Relaxed structures: SnCuPF

Shear strain was applied to SnCuPF between [001] and [100]. The strain is the decrease of the right angle between them, in hundredths of a radian. Indices refer to the conventional cell of the ordered crystal (P4/mmm). Only the atoms relaxed in the strained cells.

SnCuPF (P4/mmm), +1.5% shear strain between [001] and [100], relaxed in PBE (VASP):
{"group": "P2/m", "cell": {"a": 3.974, "b": 3.974, "c": 4.527, "beta": 90.86}, "sites": [["Cu", "1h", 0.5, 0.5, 0.5], ["F", "1c", 0, 0, 0.5], ["P", "1e", 0.5, 0.5, 0], ["Sn", "1a", 0, 0, 0]]}

SnCuPF (P4/mmm), +1.5% shear strain between [001] and [100], relaxed in PBEsol (GPAW):
{"group": "P2/m", "cell": {"a": 3.89, "b": 3.89, "c": 4.471, "beta": 90.86}, "sites": [["Cu", "1h", 0.5, 0.5, 0.5], ["F", "1c", 0, 0, 0.5], ["P", "1e", 0.5, 0.5, 0], ["Sn", "1a", 0, 0, 0]]}

SnCuPF (P4/mmm), +3% shear strain between [001] and [100], relaxed in PBE (VASP):
{"group": "P2/m", "cell": {"a": 3.974, "b": 3.974, "c": 4.528, "beta": 91.72}, "sites": [["Cu", "1h", 0.5, 0.5, 0.5], ["F", "1c", 0, 0, 0.5], ["P", "1e", 0.5, 0.5, 0], ["Sn", "1a", 0, 0, 0]]}

SnCuPF (P4/mmm), +3% shear strain between [001] and [100], relaxed in PBEsol (GPAW):
{"group": "P2/m", "cell": {"a": 3.89, "b": 3.89, "c": 4.472, "beta": 91.72}, "sites": [["Cu", "1h", 0.5, 0.5, 0.5], ["F", "1c", 0, 0, 0.5], ["P", "1e", 0.5, 0.5, 0], ["Sn", "1a", 0, 0, 0]]}

SnCuPF (P4/mmm), +4.5% shear strain between [001] and [100], relaxed in PBE (VASP):
{"group": "P2/m", "cell": {"a": 3.975, "b": 3.974, "c": 4.529, "beta": 92.58}, "sites": [["Cu", "1h", 0.5, 0.5, 0.5], ["F", "1c", 0, 0, 0.5], ["P", "1e", 0.5, 0.5, 0], ["Sn", "1a", 0, 0, 0]]}

SnCuPF (P4/mmm), +4.5% shear strain between [001] and [100], relaxed in PBEsol (GPAW):
{"group": "P2/m", "cell": {"a": 3.891, "b": 3.89, "c": 4.472, "beta": 92.58}, "sites": [["Cu", "1h", 0.5, 0.5, 0.5], ["F", "1c", 0, 0, 0.5], ["P", "1e", 0.5, 0.5, 0], ["Sn", "1a", 0, 0, 0]]}
